Relaxed structures from a DFT study of MeSH adsorbed on dried amorphous SiO2, with strained, exposed Si and 1.4 free OH per nm²

They can include metastable forms and reference structures, such as a clean host or a free molecule. Learned potentials proposed many of the starting structures, and made any amorphous part.

A slab (CH12O58SSi29), relaxed in r2SCAN+rVV10 with the first 34 atoms held:
101
Lattice="12.0481 0 0 -0.1842 12.0409 0 0 0 31" pbc="T T F"
H 6.495 8.504 5
H 1.397 2.37 5.221
H 5.891 4.253 5.189
H 11.44 11.547 5.236
O 0.269 11.591 5.618
O 0.771 2.226 5.933
O 8.161 3.645 6.092
H 10.633 4.226 6.212
Si 6.606 3.958 6.436
Si 6.571 8.685 6.449
Si 0.771 0.764 6.654
O 7.192 10.182 6.744
H 2.94 4.14 6.884
Si 9.444 3.98 7.027
O 5.941 2.668 7.147
O 7.549 7.546 7.092
O 5.076 8.57 7.086
O 2.237 0.405 7.21
O 6.488 5.182 7.481
O 9.145 0.083 7.704
O 11.695 0.874 7.784
O 9.067 5.368 7.81
O 3.884 10.753 7.875
O 9.703 2.679 7.951
Si 7.654 6.183 7.968
Si 7.948 10.878 8
Si 3.326 0.06 8.346
Si 10.2 1.178 8.301
Si 4.285 9.267 8.312
O 8.806 9.659 8.647
O 2.967 8.441 8.835
O 6.863 11.426 9.101
O 5.329 9.28 9.562
O 2.308 11.819 9.685
Si 2.992 4.28 8.363
O 3.069 5.874 8.534
Si 5.356 2.495 8.63
O 4.487 1.139 8.655
O 4.355 3.691 9.016
O 1.763 3.616 9.215
O 7.381 6.417 9.546
O 6.667 2.607 9.564
Si 2.866 7.038 9.606
O 10.412 1.046 9.881
Si 9.158 9.516 10.248
O 1.416 6.794 10.291
O 10.636 10.071 10.566
O 9.195 3.198 10.687
O 4.103 7.119 10.665
Si 7.107 11.612 10.688
Si 7.717 2.533 10.767
Si 1.371 3.287 10.768
O 9.022 7.994 10.777
O 11.82 3.086 10.882
O 8.075 0.96 10.969
Si 10.473 2.206 11.009
Si 7.734 7.031 10.999
Si 5.046 8.425 10.952
O 8.057 10.375 11.08
Si 2.039 0.278 11.164
O 2.114 1.915 11.249
O 6.455 7.893 11.523
O 0.326 11.878 11.458
O 1.766 4.601 11.683
O 5.826 11.808 11.669
Si 1.202 6.14 11.763
Si 11.353 10.689 11.89
O 4.291 9.363 12.022
O 7.011 3.108 12.077
O 8.049 5.91 12.122
O 11.727 6.106 12.332
O 2.827 11.623 12.266
O 10.368 1.476 12.429
O 0.265 9.505 12.472
O 1.945 7.251 12.721
O 10.19 11.159 12.933
Si 3.606 10.421 13.034
Si 6.272 0.04 13.293
Si 9.387 0.475 13.366
Si 1.2 8.554 13.389
O 7.693 11.688 13.47
Si 7.375 2.738 13.616
Si 8.223 5.734 13.736
O 6.169 1.588 13.881
Si 11.385 6.346 13.925
O 2.457 9.537 13.875
O 4.846 11.144 13.889
O 8.703 1.925 14.011
O 9.784 6.09 14.104
O 7.642 4.256 14.218
O 0.046 7.798 14.34
H 6.447 6.864 14.472
O 7.402 6.869 14.557
H 11.809 4.384 14.887
O 0.115 5.276 14.869
H 10.6 9.855 15.233
H 8.833 10.057 15.24
S 10.211 0.09 15.516
C 9.763 10.349 15.72
H 9.131 0.536 16.18
H 9.764 10.124 16.784

A slab (CH12O58SSi29), relaxed in r2SCAN+rVV10 with the first 34 atoms held:
101
Lattice="12.0481 0 0 -0.1842 12.0409 0 0 0 31" pbc="T T F"
H 6.495 8.504 5
H 1.397 2.37 5.221
H 5.891 4.253 5.189
H 11.44 11.547 5.236
O 0.269 11.591 5.618
O 0.771 2.226 5.933
O 8.161 3.645 6.092
H 10.633 4.226 6.212
Si 6.606 3.958 6.436
Si 6.571 8.685 6.449
Si 0.771 0.764 6.654
O 7.192 10.182 6.744
H 2.94 4.14 6.884
Si 9.444 3.98 7.027
O 5.941 2.668 7.147
O 7.549 7.546 7.092
O 5.076 8.57 7.086
O 2.237 0.405 7.21
O 6.488 5.182 7.481
O 9.145 0.083 7.704
O 11.695 0.874 7.784
O 9.067 5.368 7.81
O 3.884 10.753 7.875
O 9.703 2.679 7.951
Si 7.654 6.183 7.968
Si 7.948 10.878 8
Si 3.326 0.06 8.346
Si 10.2 1.178 8.301
Si 4.285 9.267 8.312
O 8.806 9.659 8.647
O 2.967 8.441 8.835
O 6.863 11.426 9.101
O 5.329 9.28 9.562
O 2.308 11.819 9.685
Si 2.998 4.28 8.364
O 3.065 5.874 8.539
Si 5.359 2.494 8.631
O 4.484 1.141 8.657
O 4.363 3.694 9.016
O 1.773 3.608 9.215
O 7.378 6.419 9.545
O 6.677 2.594 9.556
Si 2.864 7.04 9.611
O 10.413 1.048 9.88
Si 9.163 9.511 10.245
O 1.416 6.794 10.305
O 10.645 10.061 10.553
O 9.195 3.196 10.701
O 4.104 7.121 10.666
Si 7.113 11.609 10.69
Si 7.715 2.531 10.771
Si 1.376 3.287 10.768
O 9.024 7.991 10.773
O 11.823 3.095 10.871
O 8.08 0.958 10.98
Si 10.481 2.209 11.007
Si 7.732 7.033 10.997
Si 5.046 8.427 10.953
O 8.068 10.376 11.078
Si 2.042 0.274 11.165
O 2.109 1.911 11.257
O 6.456 7.899 11.521
O 0.332 11.868 11.468
O 1.779 4.597 11.684
O 5.842 11.794 11.683
Si 1.213 6.135 11.778
Si 11.352 10.675 11.884
O 4.288 9.365 12.02
O 6.985 3.113 12.064
O 8.042 5.909 12.116
O 2.831 11.629 12.273
O 10.408 1.464 12.42
O 11.746 6.085 12.367
O 0.272 9.495 12.462
O 1.958 7.248 12.73
O 10.186 11.146 12.92
Si 3.613 10.423 13.038
Si 6.29 0.031 13.308
Si 9.396 0.477 13.348
Si 1.205 8.552 13.39
O 7.714 11.688 13.493
Si 7.366 2.742 13.6
Si 8.204 5.739 13.732
O 6.174 1.584 13.879
O 8.711 1.944 13.948
Si 11.368 6.355 13.945
O 2.457 9.544 13.877
O 4.853 11.141 13.895
O 9.763 6.107 14.102
H 0.339 0.525 14.195
O 7.633 4.257 14.211
O 0.056 7.797 14.341
H 6.415 6.842 14.487
O 7.372 6.864 14.55
H 11.823 2.066 14.862
O 0.033 5.268 14.93
C 11.988 1.014 15.081
H 11.503 4.565 15.228
H 10.527 11.061 15.426
S 10.362 0.319 15.493
H 0.6 0.901 15.936

A slab (CH12O58SSi29), relaxed in r2SCAN+rVV10 with the first 34 atoms held:
101
Lattice="12.0481 0 0 -0.1842 12.0409 0 0 0 31" pbc="T T F"
H 6.495 8.504 5
H 1.397 2.37 5.221
H 5.891 4.253 5.189
H 11.44 11.547 5.236
O 0.269 11.591 5.618
O 0.771 2.226 5.933
O 8.161 3.645 6.092
H 10.633 4.226 6.212
Si 6.606 3.958 6.436
Si 6.571 8.685 6.449
Si 0.771 0.764 6.654
O 7.192 10.182 6.744
H 2.94 4.14 6.884
Si 9.444 3.98 7.027
O 5.941 2.668 7.147
O 7.549 7.546 7.092
O 5.076 8.57 7.086
O 2.237 0.405 7.21
O 6.488 5.182 7.481
O 9.145 0.083 7.704
O 11.695 0.874 7.784
O 9.067 5.368 7.81
O 3.884 10.753 7.875
O 9.703 2.679 7.951
Si 7.654 6.183 7.968
Si 7.948 10.878 8
Si 3.326 0.06 8.346
Si 10.2 1.178 8.301
Si 4.285 9.267 8.312
O 8.806 9.659 8.647
O 2.967 8.441 8.835
O 6.863 11.426 9.101
O 5.329 9.28 9.562
O 2.308 11.819 9.685
Si 2.98 4.293 8.353
O 3.079 5.885 8.521
Si 5.341 2.505 8.634
O 4.485 1.141 8.651
O 4.332 3.694 9.008
O 1.743 3.643 9.201
O 6.59 2.649 9.648
O 7.402 6.397 9.556
Si 2.861 7.04 9.598
O 10.466 1.078 9.869
O 1.393 6.798 10.247
Si 9.105 9.524 10.279
O 9.168 3.247 10.539
O 4.084 7.122 10.675
O 10.519 10.171 10.727
Si 7.07 11.622 10.682
O 8.116 0.938 10.846
Si 7.735 2.516 10.756
Si 1.364 3.323 10.758
O 9.014 7.994 10.787
Si 10.453 2.299 10.922
O 11.808 3.16 10.873
Si 7.745 6.998 11.024
Si 5.054 8.417 10.953
O 7.947 10.333 11.084
Si 2.027 0.296 11.161
O 2.095 1.939 11.229
O 6.448 7.85 11.518
O 0.31 11.919 11.492
O 5.792 11.927 11.644
O 1.774 4.639 11.664
Si 1.181 6.177 11.731
O 4.317 9.383 12.012
Si 11.331 10.769 12.007
O 7.217 2.963 12.192
O 8.074 5.884 12.156
O 10.207 1.594 12.333
O 11.726 6.135 12.325
O 2.821 11.636 12.254
O 0.223 9.566 12.554
O 1.93 7.317 12.652
Si 3.615 10.437 13.02
H 5.053 4.499 13.069
O 10.261 11.334 13.146
Si 9.335 0.524 13.234
Si 6.265 0.077 13.279
O 7.698 11.719 13.309
Si 1.194 8.588 13.406
H 3.368 4.111 13.498
Si 7.54 2.647 13.756
Si 8.281 5.699 13.784
H 3.824 6.74 13.8
C 4.339 4.407 13.886
Si 11.426 6.335 13.939
O 2.478 9.547 13.861
O 4.853 11.174 13.862
O 6.255 1.574 13.991
O 9.835 6.096 14.114
O 8.82 1.744 14.25
O 7.818 4.172 14.279
O 0.104 7.781 14.362
H 4.685 3.652 14.589
O 7.396 6.758 14.607
H 6.447 6.575 14.727
O 0.115 5.181 14.808
S 4.213 5.96 14.823
H 0.948 5.414 15.226
